Relaxed surfaces of SiFe6Co (R3m)

Miller indices refer to the conventional cell with roughly a = 4.0 Å, c = 19.6 Å. A slab's termination, or an adsorbate's site, needn't be the most stable one. Unless it was free, the lattice is the bulk crystal's, which may come from another functional.

A (11-20) slab (6 Co, 36 Fe and 6 Si atoms, net moment 102.9 μB), relaxed in r2SCAN+rVV10:
48
Lattice="6.884 0 0 2.2947 6.565 0 0 0 24.0761" pbc="T T F"
Fe 6.903 2.493 7.006
Fe 2.292 4.09 7.044
Fe 4.534 5.68 6.991
Si 6.851 0.026 7.094
Fe 2.317 1.583 7.119
Fe 4.585 3.247 7.05
Fe 6.886 5.002 7.087
Co 4.599 0.837 7.172
Fe 3.448 2.483 9.045
Fe 1.149 3.281 9.041
Fe 5.738 4.098 9.013
Fe 3.445 4.971 9.045
Si 3.437 0.003 9.079
Co 1.157 0.822 9.069
Fe 5.765 1.611 9.068
Fe 8.028 5.727 9.071
Si 6.882 0.007 11.05
Co 4.589 0.831 11.046
Fe 2.301 1.6 11.047
Fe 4.595 3.281 11.036
Fe 2.29 4.087 11.043
Fe 6.874 4.962 11.047
Fe 4.583 5.721 11.047
Fe 6.895 2.489 11.052
Si 3.44 0.007 13.026
Co 1.147 0.831 13.03
Fe 5.743 1.6 13.029
Fe 3.454 2.489 13.025
Fe 1.153 3.281 13.04
Fe 5.732 4.087 13.033
Fe 3.432 4.962 13.029
Fe 8.025 5.721 13.029
Si 6.879 0.003 14.997
Co 4.599 0.822 15.007
Fe 2.323 1.611 15.008
Fe 6.89 2.483 15.031
Fe 4.591 3.281 15.035
Fe 6.887 4.971 15.031
Fe 4.586 5.727 15.005
Fe 2.296 4.098 15.063
Co 1.157 0.837 16.904
Si 3.409 0.026 16.982
Fe 5.759 1.583 16.957
Fe 1.143 3.247 17.026
Fe 5.734 4.09 17.032
Fe 3.444 5.002 16.989
Fe 3.461 2.493 17.07
Fe 7.976 5.68 17.085

A (01-18) slab (6 Co, 36 Fe and 6 Si atoms, net moment 102.4 μB), relaxed in r2SCAN+rVV10 with the first 16 atoms held:
48
Lattice="3.9745 0 0 0 11.2848 0 0 0 24.2265" pbc="T T F"
Si 0 0.176 11.117
Co 1.987 1.59 11.121
Fe 0 2.967 11.075
Fe 1.987 4.419 11.131
Fe 0 5.813 11.108
Fe 1.987 7.218 11.101
Fe 0 8.663 11.149
Fe 1.987 10.035 11.095
Fe 1.987 0.168 13.077
Fe 0 1.619 13.134
Fe 1.987 3.013 13.111
Fe 0 4.418 13.103
Fe 0 7.235 13.097
Si 1.987 8.662 13.119
Co 0 10.075 13.123
Fe 1.987 5.864 13.152
Fe 1.987 1.581 7.049
Fe 1.987 4.403 7.017
Fe 0 0.151 7.096
Si 0 5.802 7.134
Fe 0 8.502 7.096
Fe 1.987 10.039 7.096
Fe 0 3.037 7.201
Co 1.987 7.145 7.188
Fe 1.987 0.186 9.117
Fe 0 1.558 9.076
Si 1.987 2.983 9.128
Co 0 4.391 9.126
Fe 1.987 5.739 9.095
Fe 0 7.21 9.143
Fe 1.987 8.607 9.097
Fe 0 10.014 9.069
Fe 0 0.223 15.133
Fe 1.987 1.629 15.111
Fe 0 3.062 15.115
Fe 1.987 4.442 15.084
Si 0 5.869 15.106
Co 1.987 7.263 15.145
Fe 0 8.649 15.109
Fe 1.987 10.099 15.156
Co 0 4.448 17.029
Fe 1.987 0.311 17.144
Fe 0 1.689 17.149
Si 1.987 3.12 17.106
Fe 1.987 5.795 17.053
Fe 1.987 8.668 17.12
Fe 0 10.115 17.14
Fe 0 7.296 17.182

A (01-15) slab (4 Co, 24 Fe and 4 Si atoms, net moment 69.6 μB), relaxed in r2SCAN+rVV10 with the first 12 atoms held:
32
Lattice="3.9745 0 0 1.9872 8.7183 0 0 0 24.1648" pbc="T T F"
Co 3.974 5.57 10.301
Si 1.987 4.193 10.622
Fe 3.974 2.8 10.928
Fe 1.987 1.477 11.296
Fe 3.974 0.06 11.581
Fe 3.974 7.412 11.911
Fe 1.987 6.06 12.254
Fe 3.974 4.635 12.532
Co 1.987 3.305 12.893
Si 3.974 1.928 13.214
Fe 1.987 0.535 13.52
Fe 1.987 7.931 13.888
Fe 3.974 1.931 7.189
Fe 1.987 0.298 7.405
Co 1.987 7.768 7.789
Si 3.974 6.448 8.047
Fe 1.987 5.071 8.191
Fe 1.987 2.383 8.803
Fe 3.974 3.811 8.766
Fe 3.974 0.961 9.303
Fe 3.974 8.316 9.668
Fe 1.987 6.87 9.961
Fe 3.974 6.528 14.175
Fe 1.987 5.152 14.513
Fe 3.974 3.782 14.858
Fe 1.987 2.341 15.22
Co 3.974 1.01 15.443
Si 3.974 8.461 15.771
Fe 1.987 7.077 16.148
Fe 3.974 5.697 16.436
Fe 1.987 4.318 16.784
Fe 3.974 2.808 16.976

A (1 1 -2 12) slab (9 Co, 54 Fe and 9 Si atoms, net moment 156.3 μB), relaxed in r2SCAN+rVV10 with the first 28 atoms held:
72
Lattice="6.884 0 0 2.2947 10.3095 0 0 0 25.5102" pbc="T T F"
Fe 8.031 5.252 10.847
Fe 6.884 7.825 10.842
Co 3.442 0.113 10.866
Fe 2.295 2.699 10.876
Fe 1.147 0.6 11.455
Fe 6.884 3.203 11.487
Fe 5.737 5.813 11.526
Si 4.589 8.365 11.495
Fe 5.737 1.167 12.142
Fe 4.589 3.72 12.113
Fe 3.442 6.293 12.107
Co 2.295 8.891 12.132
Fe 6.884 9.377 12.721
Fe 3.442 1.671 12.753
Fe 2.295 4.281 12.791
Si 8.031 6.833 12.761
Fe 1.147 2.188 13.378
Fe 6.884 4.761 13.373
Co 5.737 7.358 13.397
Fe 4.589 9.944 13.407
Fe 6.884 0.139 14.018
Si 4.589 5.301 14.026
Fe 3.442 7.845 13.986
Fe 5.737 2.748 14.057
Fe 4.589 0.656 14.644
Fe 3.442 3.229 14.638
Co 2.295 5.826 14.663
Fe 8.031 8.412 14.673
Fe 5.949 7.305 7.112
Co 6.925 4.857 7.209
Si 5.784 2.713 7.732
Fe 4.61 5.219 7.708
Fe 3.505 7.805 7.702
Fe 0.06 0.194 7.757
Fe 4.629 0.626 8.197
Fe 8.042 8.385 8.242
Fe 2.246 5.736 8.267
Co 3.489 3.149 8.39
Fe 1.161 3.571 8.887
Si 2.327 1.119 8.983
Fe 6.9 6.301 8.993
Fe 5.739 8.907 8.973
Fe 3.429 9.384 9.537
Co 6.886 1.618 9.615
Fe 5.756 4.232 9.623
Fe 4.575 6.793 9.557
Fe 4.606 2.11 10.193
Fe 3.433 4.727 10.202
Fe 2.284 7.344 10.242
Si 8.024 9.885 10.256
Fe 2.293 1.205 15.309
Si 1.166 3.776 15.264
Fe 6.895 6.317 15.269
Fe 5.752 8.928 15.312
Fe 6.867 1.735 15.895
Fe 3.437 9.427 15.891
Co 5.757 4.29 15.959
Fe 4.606 6.867 15.954
Si 4.541 2.279 16.526
Fe 2.293 7.367 16.518
Fe 3.459 4.745 16.572
Fe 8.055 10.064 16.617
Co 2.232 2.731 17.132
Fe 6.923 7.916 17.24
Fe 3.456 0.21 17.257
Fe 8.029 5.325 17.258
Si 1.13 0.688 17.722
Fe 6.854 3.22 17.737
Fe 5.673 5.858 17.814
Fe 4.563 8.445 17.834
Fe 3.244 6.365 18.414
Fe 2.241 8.825 18.39

A (21-31) slab (8 Co, 48 Fe and 8 Si atoms, net moment 138.9 μB), relaxed in r2SCAN+rVV10 with the first 24 atoms held:
64
Lattice="6.9545 0 0 -3.4071 9.9482 0 0 0 24.3614" pbc="T T F"
Co -2.244 9.553 10.314
Fe 2.42 8.768 10.474
Fe 0.075 7.965 10.637
Si -2.266 7.163 10.801
Fe 2.346 6.361 10.964
Fe -0.008 5.555 11.129
Fe 4.646 4.767 11.289
Fe 2.337 3.976 11.451
Co 0.028 3.185 11.612
Fe 4.691 2.401 11.772
Fe 2.346 1.598 11.935
Si 0.006 0.796 12.099
Fe 1.21 9.942 12.262
Fe -1.144 9.135 12.427
Fe 3.51 8.347 12.587
Fe 1.201 7.557 12.749
Co -1.108 6.766 12.91
Fe 3.555 5.981 13.07
Fe 1.211 5.178 13.234
Si -1.13 4.377 13.397
Fe 3.482 3.574 13.561
Fe 1.127 2.768 13.725
Fe 5.781 1.98 13.886
Fe 3.473 1.189 14.047
Fe 2.506 5.635 7.124
Fe 0.09 4.783 7.299
Fe 4.645 4.077 7.407
Fe 2.352 3.234 7.551
Co 0.06 2.443 7.815
Fe 4.738 1.647 7.895
Fe 2.372 0.808 7.967
Si 0.029 0.061 8.22
Fe 1.238 9.165 8.314
Fe 3.46 7.57 8.554
Fe -1.108 8.358 8.568
Fe 1.161 6.778 8.813
Co -1.131 5.981 8.99
Fe 3.561 5.21 9.21
Fe 1.218 4.397 9.336
Fe 3.503 2.782 9.635
Si -1.11 3.595 9.551
Fe 1.159 1.967 9.837
Fe 5.793 1.198 10
Fe 3.483 0.396 10.132
Co 1.154 0.388 14.199
Fe 2.419 9.559 14.388
Fe 0.071 8.756 14.543
Si -2.273 7.954 14.659
Fe 2.351 7.157 14.9
Fe 0.018 6.337 14.989
Fe 4.64 5.556 15.117
Fe 2.357 4.748 15.368
Co 0.077 3.951 15.547
Fe 4.708 3.23 15.704
Si -0.002 1.583 15.948
Fe 2.353 2.376 15.889
Fe 4.591 0.787 16.168
Fe -1.16 9.893 16.269
Fe 3.449 9.162 16.585
Co -1.135 7.554 16.687
Fe 1.161 8.332 16.68
Fe 3.575 6.696 16.904
Si -1.191 5.238 17.075
Fe 1.107 5.963 17.093

A (21-34) slab (9 Co, 54 Fe and 9 Si atoms, net moment 156.4 μB), relaxed in r2SCAN+rVV10 with the first 32 atoms held:
72
Lattice="6.9545 0 0 2.2714 10.2672 0 0 0 24.849" pbc="T T F"
Fe 4.608 2.058 10.222
Fe 3.399 4.633 10.232
Si 2.277 7.189 10.219
Fe 8.098 9.747 10.209
Co 2.299 2.568 10.847
Fe 5.753 10.266 10.843
Fe 8.053 5.142 10.855
Fe 6.889 7.707 10.853
Si 1.141 0.517 11.477
Fe 6.962 3.075 11.467
Fe 5.744 5.653 11.479
Fe 4.534 8.228 11.49
Fe 5.753 1.035 12.111
Fe 4.618 3.594 12.101
Co 3.435 6.164 12.104
Fe 2.234 8.737 12.113
Fe 3.399 1.556 12.748
Si 2.277 4.112 12.735
Fe 8.098 6.67 12.724
Fe 6.88 9.248 12.737
Fe 1.098 2.065 13.37
Fe 6.889 4.63 13.369
Fe 5.753 7.189 13.359
Co 4.57 9.759 13.362
Fe 5.744 2.576 13.995
Fe 4.534 5.151 14.006
Si 3.413 7.707 13.992
Fe 2.279 10.265 13.982
Fe 4.618 0.517 14.617
Co 3.435 3.086 14.62
Fe 2.234 5.66 14.628
Fe 8.024 8.225 14.626
Fe 7.141 4.747 7.123
Fe 5.851 7.249 7.101
Fe 4.732 9.809 7.111
Co 1.25 2.086 7.225
Si 0.076 0.067 7.739
Fe 5.917 2.591 7.73
Fe 4.636 5.163 7.656
Fe 3.461 7.742 7.725
Fe 4.618 0.521 8.229
Fe 3.46 3.039 8.202
Fe 8.01 8.272 8.19
Co 2.309 5.663 8.345
Fe 2.286 1.023 9.012
Si 1.182 3.584 9.031
Fe 6.978 6.185 8.974
Fe 5.757 8.745 8.97
Fe 6.913 1.548 9.624
Fe 5.752 4.121 9.551
Fe 4.604 6.672 9.561
Co 3.419 9.226 9.6
Si 2.263 1.029 15.207
Fe 1.133 3.588 15.246
Fe 5.69 8.728 15.233
Fe 6.896 6.166 15.263
Co 4.561 6.667 15.85
Fe 6.906 1.537 15.902
Fe 5.731 4.118 15.908
Fe 3.354 9.229 15.861
Fe 4.543 2.056 16.525
Si 3.389 4.634 16.479
Fe 2.31 7.176 16.559
Fe 8.009 9.777 16.561
Co 3.405 0.011 17.009
Fe 2.192 2.596 17.218
Fe 7.987 5.113 17.196
Fe 6.887 7.688 17.177
Si 4.59 8.264 17.601
Fe 1.148 0.441 17.685
Fe 6.816 3.039 17.727
Fe 5.612 5.693 17.687

A (21-37) slab (9 Co, 54 Fe and 9 Si atoms, net moment 157.5 μB), relaxed in r2SCAN+rVV10 with the first 28 atoms held:
72
Lattice="8.9419 0 0 -2.759 8.5056 0 0 0 24.613" pbc="T T F"
Co 5.321 7.275 10.304
Fe 3.584 0.18 10.458
Fe 8.029 1.592 10.612
Fe 3.527 3.008 10.771
Fe -0.934 4.394 10.905
Si 3.537 5.786 11.044
Fe -0.934 7.179 11.184
Fe 6.298 0.065 11.322
Co 1.788 1.486 11.485
Fe 6.234 2.897 11.639
Fe 1.737 4.309 11.793
Fe 6.176 5.725 11.951
Fe 1.715 7.11 12.085
Si -2.755 8.502 12.225
Fe 4.475 1.39 12.365
Fe 0.006 2.781 12.503
Co 4.438 4.203 12.666
Fe -0.058 5.614 12.82
Fe 4.387 7.025 12.974
Fe -0.116 8.441 13.132
Fe 7.124 1.321 13.266
Si 2.654 2.714 13.406
Fe 7.125 4.107 13.546
Fe 2.656 5.498 13.684
Co -1.854 6.919 13.846
Fe 2.592 8.33 14
Fe 0.854 1.236 14.155
Fe 5.293 2.652 14.313
Fe 6.518 2.134 7.092
Fe 1.796 3.406 7.301
Fe 6.365 4.778 7.365
Fe 6.357 7.585 7.645
Si 1.772 6.146 7.655
Fe 4.67 0.362 7.794
Co 0.044 1.835 8.012
Fe 4.499 3.266 8.044
Fe -0.08 4.706 8.156
Fe 4.437 6.095 8.349
Fe -0.084 7.495 8.441
Si 7.204 0.331 8.7
Fe 2.707 1.69 8.723
Fe 7.191 3.176 9.02
Co 2.678 4.537 9.118
Fe -1.828 5.994 9.272
Fe 2.646 7.375 9.44
Fe 0.885 0.284 9.6
Fe 5.35 1.669 9.671
Si 0.889 3.058 9.886
Fe 5.333 4.483 9.976
Fe 0.873 5.853 10.141
Fe 0.84 4.028 14.477
Si 5.289 5.439 14.568
Fe 0.846 6.833 14.748
Fe 5.291 8.214 14.884
Co 3.532 1.138 15.025
Fe 8.009 2.531 15.195
Fe 3.477 3.948 15.332
Fe -1.014 5.346 15.449
Fe 3.469 6.727 15.675
Si -0.975 8.168 15.727
Fe 6.267 1.065 16.013
Fe 1.771 2.427 16.117
Co 6.196 3.876 16.166
Fe 1.661 5.223 16.417
Fe 6.201 6.71 16.622
Fe 1.599 8.119 16.645
Fe -0.103 0.919 16.839
Si 4.446 2.4 16.795
Fe -0.221 3.733 17.099
Fe 4.388 5.082 17.159
Co -0.219 6.473 17.243
Fe 4.256 7.838 17.529

A (0 2 -2 13) slab (9 Co, 54 Fe and 9 Si atoms, net moment 155.5 μB), relaxed in r2SCAN+rVV10 with the first 28 atoms held:
72
Lattice="3.9745 0 0 1.9872 19.8712 0 0 0 24.211" pbc="T T F"
Fe 3.974 10.485 10.169
Fe 1.987 9.087 10.318
Fe 3.974 7.703 10.481
Fe 1.987 6.253 10.571
Co 3.974 4.887 10.756
Si 1.987 3.481 10.895
Fe 3.974 2.059 11.016
Fe 1.987 0.7 11.209
Fe 1.987 19.128 11.306
Fe 3.974 17.731 11.455
Fe 1.987 16.346 11.619
Fe 3.974 14.897 11.708
Co 1.987 13.531 11.893
Si 3.974 12.124 12.032
Fe 1.987 10.703 12.154
Fe 3.974 9.344 12.346
Fe 1.987 7.901 12.443
Fe 3.974 6.504 12.592
Fe 3.974 3.67 12.846
Fe 1.987 5.119 12.756
Co 1.987 2.304 13.03
Si 3.974 0.897 13.169
Fe 3.974 19.347 13.291
Fe 1.987 17.988 13.483
Fe 3.974 16.545 13.58
Fe 1.987 15.148 13.73
Fe 3.974 13.763 13.893
Fe 1.987 12.313 13.983
Fe 1.987 0.046 7.191
Fe 3.974 1.703 7.199
Co 1.987 18.631 7.42
Fe 1.987 15.897 7.537
Si 3.974 17.288 7.508
Fe 1.987 13.106 7.851
Fe 3.974 14.566 7.85
Fe 3.974 11.691 8.048
Fe 1.987 10.307 8.183
Fe 3.974 8.79 8.339
Co 1.987 7.441 8.54
Fe 1.987 4.692 8.596
Si 3.974 6.087 8.639
Fe 1.987 1.93 8.85
Fe 3.974 3.355 9.007
Fe 3.974 0.457 9.167
Fe 3.974 18.929 9.348
Fe 1.987 17.46 9.467
Co 3.974 16.112 9.63
Si 1.987 14.712 9.78
Fe 3.974 13.292 9.868
Fe 1.987 11.93 10.049
Co 3.974 10.935 14.179
Si 1.987 9.544 14.285
Fe 3.974 8.123 14.407
Fe 1.987 6.752 14.582
Fe 3.974 5.329 14.718
Fe 1.987 3.922 14.877
Fe 3.974 2.512 15.04
Fe 1.987 1.036 15.214
Co 1.987 19.562 15.258
Si 3.974 18.251 15.415
Fe 1.987 16.824 15.603
Fe 3.974 15.449 15.731
Fe 1.987 13.979 15.866
Fe 3.974 12.539 15.991
Fe 3.974 9.674 16.226
Fe 1.987 11.182 16.193
Co 1.987 8.331 16.342
Si 3.974 7.021 16.547
Fe 1.987 5.604 16.746
Fe 3.974 4.197 16.851
Fe 3.974 1.268 17.018
Fe 1.987 2.783 17.02

A (21-31) slab (8 Co, 48 Fe and 8 Si atoms, net moment 139 μB), relaxed in r2SCAN+rVV10 with the first 24 atoms held:
64
Lattice="6.9545 0 0 -3.4071 9.9482 0 0 0 24.3615" pbc="T T F"
Fe 2.337 3.976 10.316
Co 0.028 3.185 10.477
Fe 4.691 2.401 10.637
Fe 2.346 1.598 10.801
Si 0.006 0.796 10.964
Fe 1.21 9.942 11.128
Fe -1.144 9.135 11.292
Fe 3.51 8.347 11.453
Fe 1.201 7.557 11.614
Co -1.108 6.766 11.775
Fe 3.555 5.981 11.935
Fe 1.211 5.178 12.099
Si -1.13 4.377 12.262
Fe 3.482 3.574 12.426
Fe 1.127 2.768 12.59
Fe 5.781 1.98 12.751
Fe 3.473 1.189 12.912
Co 1.163 0.398 13.073
Fe 2.42 9.562 13.233
Fe 0.075 8.759 13.397
Si -2.266 7.957 13.561
Fe 2.346 7.155 13.724
Fe -0.008 6.349 13.889
Fe 4.646 5.561 14.049
Fe 1.315 9.197 7.246
Si -3.287 9.903 7.251
Fe 3.483 7.553 7.54
Fe -1.132 8.391 7.457
Fe 1.17 6.796 7.7
Co -1.098 6.023 7.974
Fe 1.235 4.364 8.147
Fe 3.587 5.189 8.064
Si -1.118 3.655 8.401
Fe 3.491 2.78 8.493
Fe 5.71 1.245 8.717
Fe 1.138 1.953 8.677
Fe 3.449 0.412 8.984
Co -2.232 9.541 9.244
Fe 2.412 8.788 9.351
Fe 0.077 7.976 9.488
Si -2.259 7.164 9.706
Fe 2.355 6.366 9.79
Fe 0.016 5.548 9.999
Fe 4.651 4.774 10.171
Fe 2.333 4.772 14.226
Co 0.01 3.967 14.365
Fe 4.68 3.184 14.544
Fe 2.327 2.392 14.703
Si -0.024 1.586 14.806
Fe 4.61 0.773 15.053
Fe -1.147 9.917 15.121
Fe 3.543 9.123 15.427
Fe 1.231 8.335 15.556
Co -1.059 7.553 15.676
Fe 3.572 6.744 15.827
Si -1.153 5.177 16.134
Fe 1.197 5.957 16.063
Fe 1.094 3.509 16.446
Fe 3.45 4.332 16.354
Fe 5.69 2.793 16.713
Co 1.059 1.143 16.818
Fe 3.379 1.899 16.819
Fe 5.663 0.392 17.119
Fe -0.283 9.389 17.218

A (01-12) slab (4 Co, 24 Fe and 4 Si atoms, net moment 68.5 μB), relaxed in r2SCAN+rVV10 with the first 10 atoms held:
32
Lattice="3.9745 0 0 0 6.9545 0 0 0 27.1221" pbc="T T F"
Fe 0 2.346 11.931
Co 1.987 5.846 11.94
Fe 1.987 1.201 12.747
Si 0 4.689 12.75
Fe 0 0.075 13.568
Fe 1.987 3.51 13.554
Fe 0 2.42 14.388
Fe 1.987 5.81 14.358
Fe 1.987 1.21 15.181
Co 0 4.711 15.189
Fe 0 2.406 7.205
Fe 1.987 0.96 7.925
Fe 0 4.812 7.948
Fe 1.987 3.442 8.55
Co 0 0.071 8.787
Si 1.987 5.794 9.432
Fe 0 2.357 9.513
Fe 1.987 1.195 10.317
Fe 0 4.669 10.268
Fe 1.987 3.558 11.134
Fe 0 6.949 11.155
Fe 0 0.057 16.017
Si 1.987 3.571 15.995
Fe 0 2.405 16.754
Fe 1.987 5.881 16.85
Fe 1.987 1.243 17.573
Fe 0 4.708 17.713
Co 1.987 3.529 18.373
Fe 0 0.132 18.551
Si 0 2.575 19.103
Fe 1.987 5.77 19.248
Fe 1.987 1.293 19.872

A (0 2 -2 13) slab (9 Co, 54 Fe and 9 Si atoms, net moment 155.2 μB), relaxed in r2SCAN+rVV10 with the first 28 atoms held:
72
Lattice="3.9745 0 0 1.9872 19.8712 0 0 0 24.2254" pbc="T T F"
Fe 3.974 15.404 10.235
Fe 1.987 13.961 10.332
Fe 3.974 12.564 10.481
Fe 1.987 11.179 10.645
Fe 3.974 9.73 10.735
Co 1.987 8.364 10.919
Si 3.974 6.957 11.058
Fe 1.987 5.536 11.18
Fe 3.974 4.177 11.372
Fe 1.987 2.734 11.47
Fe 3.974 1.337 11.619
Fe 3.974 19.823 11.782
Fe 1.987 18.374 11.872
Co 3.974 17.008 12.057
Si 1.987 15.601 12.195
Fe 3.974 14.18 12.317
Fe 1.987 12.821 12.509
Fe 3.974 11.378 12.607
Fe 1.987 9.98 12.756
Fe 3.974 8.596 12.919
Fe 1.987 7.146 13.009
Co 3.974 5.78 13.194
Si 1.987 4.374 13.332
Fe 3.974 2.953 13.454
Fe 1.987 1.593 13.646
Fe 3.974 0.15 13.744
Fe 3.974 18.624 13.893
Fe 1.987 17.24 14.056
Fe 3.974 6.449 7.138
Fe 1.987 5.045 7.222
Fe 3.974 3.612 7.381
Co 1.987 2.254 7.593
Si 3.974 0.928 7.671
Fe 3.974 19.395 7.696
Fe 3.974 16.586 8.025
Fe 1.987 18.053 8.014
Fe 1.987 15.17 8.218
Fe 3.974 13.788 8.35
Fe 1.987 12.268 8.499
Co 3.974 10.924 8.707
Fe 3.974 8.223 8.829
Si 1.987 9.574 8.793
Fe 1.987 6.835 9.006
Fe 3.974 5.339 9.177
Fe 1.987 3.919 9.353
Fe 3.974 2.528 9.53
Fe 1.987 1.062 9.628
Co 1.987 19.594 9.792
Si 3.974 18.195 9.939
Fe 1.987 16.772 10.03
Fe 3.974 15.788 14.171
Co 1.987 14.412 14.346
Si 3.974 13.024 14.444
Fe 1.987 11.603 14.574
Fe 3.974 10.229 14.74
Fe 1.987 8.802 14.888
Fe 3.974 7.394 15.044
Fe 3.974 4.494 15.272
Fe 1.987 5.948 15.349
Co 1.987 3.173 15.399
Si 3.974 1.838 15.574
Fe 1.987 0.411 15.779
Fe 1.987 18.916 15.892
Fe 3.974 17.451 16.036
Fe 1.987 16.014 16.163
Fe 1.987 13.154 16.391
Fe 3.974 14.656 16.367
Co 3.974 11.82 16.504
Si 1.987 10.505 16.722
Fe 3.974 9.102 16.889
Fe 3.974 6.248 17.063
Fe 1.987 7.782 17.051

A (0 1 -1 11) slab (7 Co, 42 Fe and 7 Si atoms, net moment 119.9 μB), relaxed in r2SCAN+rVV10 with the first 22 atoms held:
56
Lattice="3.9745 0 0 1.9872 14.226 0 0 0 25.0364" pbc="T T F"
Co 3.974 9.52 10.45
Fe 1.987 10.891 10.598
Fe 3.974 12.319 10.858
Fe 1.987 13.703 11.032
Fe 1.987 0.869 11.222
Fe 3.974 2.293 11.473
Fe 1.987 3.659 11.613
Si 3.974 5.068 11.835
Co 1.987 6.467 12.038
Fe 3.974 7.837 12.186
Fe 1.987 9.266 12.447
Fe 3.974 10.649 12.62
Fe 1.987 12.042 12.81
Fe 3.974 13.466 13.062
Fe 3.974 0.605 13.201
Si 1.987 2.015 13.424
Co 3.974 3.413 13.626
Fe 1.987 4.784 13.775
Fe 3.974 6.212 14.035
Fe 1.987 7.596 14.208
Fe 3.974 8.988 14.399
Fe 1.987 10.412 14.65
Si 3.974 0.054 7.25
Co 1.987 1.397 7.367
Fe 3.974 2.721 7.47
Fe 1.987 4.239 7.667
Fe 3.974 5.621 7.859
Fe 1.987 7.044 8.004
Fe 3.974 8.463 8.351
Fe 1.987 9.835 8.377
Si 3.975 11.202 8.68
Co 1.987 12.512 8.838
Fe 3.974 13.83 8.903
Fe 3.974 1.135 9.331
Fe 1.987 2.53 9.45
Fe 3.974 3.934 9.617
Fe 1.987 5.369 9.861
Fe 3.974 6.734 10.008
Si 1.987 8.132 10.263
Fe 3.975 11.781 14.77
Si 1.987 13.181 14.999
Co 1.987 0.33 15.224
Fe 3.975 1.704 15.376
Fe 1.987 3.133 15.618
Fe 3.975 4.54 15.797
Fe 1.988 6 16.103
Fe 3.975 7.442 16.183
Fe 1.988 8.761 16.52
Si 3.975 10.18 16.578
Co 1.987 11.507 16.719
Fe 3.975 12.838 16.917
Fe 3.975 0.053 17.253
Fe 1.988 1.41 17.365
Fe 3.975 2.836 17.576
Fe 1.988 4.182 17.8
Fe 3.975 5.667 17.856

A (12-35) slab (9 Co, 54 Fe and 9 Si atoms, net moment 156.1 μB), relaxed in r2SCAN+rVV10 with the first 28 atoms held:
72
Lattice="6.9545 0 0 1.1357 10.4539 0 0 0 25.0945" pbc="T T F"
Fe 3.482 4.91 10.455
Fe 2.337 2.768 10.613
Fe 1.211 0.624 10.776
Fe 1.127 8.944 10.909
Co 6.982 6.797 11.081
Si 5.824 4.656 11.234
Fe 4.646 2.517 11.38
Fe 3.555 0.369 11.555
Fe 3.482 8.688 11.691
Fe 2.337 6.546 11.848
Fe 1.211 4.402 12.011
Fe 6.946 2.267 12.144
Co 5.846 0.12 12.316
Si 5.824 8.434 12.469
Fe 4.646 6.295 12.615
Fe 3.555 4.147 12.79
Fe 2.346 2.012 12.926
Fe 2.337 10.323 13.083
Fe 1.211 8.179 13.247
Fe 6.946 6.045 13.379
Co 5.846 3.898 13.551
Si 4.689 1.757 13.704
Fe 4.646 10.073 13.85
Fe 3.555 7.924 14.026
Fe 2.346 5.789 14.161
Fe 1.201 3.647 14.319
Fe 7.03 1.503 14.482
Fe 6.946 9.823 14.614
Fe 3.567 10.173 7.182
Fe 2.164 8.008 7.283
Fe 5.625 1.613 7.61
Co 1.096 5.801 7.571
Si 6.934 3.695 7.659
Fe 4.565 7.78 7.928
Fe 5.902 9.822 7.912
Fe 3.439 5.636 8.134
Fe 2.359 3.461 8.245
Fe 1.012 1.402 8.477
Co 1.187 9.71 8.61
Fe 5.78 5.486 8.803
Si 6.956 7.587 8.755
Fe 3.484 1.173 9.028
Fe 4.716 3.316 9.09
Fe 3.483 9.437 9.376
Fe 2.328 7.284 9.524
Fe 1.128 5.131 9.725
Co 6.961 3.007 9.901
Si 5.801 0.868 10.029
Fe 5.787 9.194 10.145
Fe 4.686 7.04 10.314
Co 5.844 7.679 14.787
Si 4.692 5.547 14.88
Fe 3.531 3.414 15.041
Fe 2.415 1.271 15.213
Fe 2.359 9.591 15.426
Fe 1.211 7.437 15.56
Fe 7.016 5.281 15.719
Fe 5.841 3.089 15.93
Co 4.69 0.952 16.052
Si 4.7 9.278 16.166
Fe 3.49 7.142 16.369
Fe 2.382 4.989 16.528
Fe 1.271 2.849 16.665
Fe 7.019 0.766 16.808
Fe 7.034 9.088 17.016
Co 4.713 4.855 17.07
Fe 5.846 6.946 17.057
Si 3.67 2.773 17.284
Fe 2.5 0.664 17.479
Fe 2.475 8.906 17.668
Fe 1.238 6.743 17.837
Fe 6.902 4.581 17.922

A (12-32) slab (8 Co, 48 Fe and 8 Si atoms, net moment 138.3 μB), relaxed in r2SCAN+rVV10 with the first 26 atoms held:
64
Lattice="8.0101 0 0 -2.0939 8.6933 0 0 0 24.4521" pbc="T T F"
Fe -0.065 6.404 10.289
Co 3.92 6.418 10.293
Fe 1.915 7.782 10.613
Si 5.911 7.788 10.614
Fe 2.005 0.453 10.933
Fe 5.973 0.478 10.939
Fe 0.007 1.812 11.253
Fe 3.937 1.863 11.265
Co 1.948 3.217 11.582
Fe 5.973 3.203 11.579
Fe -0.057 4.582 11.903
Si 3.939 4.587 11.904
Fe 5.949 5.946 12.223
Fe 1.907 5.971 12.229
Fe 3.951 7.305 12.542
Fe -0.129 7.356 12.554
Fe 4.001 0.003 12.869
Co 7.986 0.016 12.872
Si 1.967 1.387 13.194
Fe 5.981 1.381 13.193
Fe 3.977 2.745 13.513
Fe -0.065 2.77 13.519
Fe 1.979 4.104 13.832
Fe 5.909 4.155 13.844
Fe -0.065 5.495 14.159
Co 3.92 5.509 14.162
Fe 5.891 1.448 7.174
Fe 0.111 2.731 7.474
Fe 3.834 2.833 7.478
Fe 5.965 4.075 7.687
Co 1.93 4.219 7.897
Fe -0.064 5.499 8.021
Si 3.922 5.469 8.053
Fe 5.93 6.809 8.211
Fe 1.91 6.918 8.296
Fe 3.974 8.185 8.733
Fe -0.165 8.275 8.707
Fe 4.02 0.868 8.913
Co -0.047 0.906 8.99
Si 1.967 2.244 9.276
Fe 5.975 2.296 9.327
Fe -0.051 3.678 9.641
Fe 3.949 3.644 9.659
Fe 1.973 5.051 10.017
Fe 5.903 5.075 9.964
Si 5.91 6.867 14.438
Fe 1.915 6.877 14.491
Fe -0.105 8.237 14.75
Fe 3.901 8.266 14.817
Fe 3.954 0.92 15.087
Fe 0.003 0.98 15.197
Co 1.988 2.327 15.468
Fe 5.921 2.335 15.52
Si 3.892 3.725 15.722
Fe -0.035 3.646 15.802
Fe 5.96 4.958 16.152
Fe 1.901 5.077 16.152
Fe -0.114 6.45 16.382
Fe 3.946 6.413 16.365
Co 5.905 7.734 16.564
Fe 1.915 7.835 16.767
Si 1.86 0.42 16.922
Fe 6.097 0.431 17.047
Fe 3.902 1.772 17.216
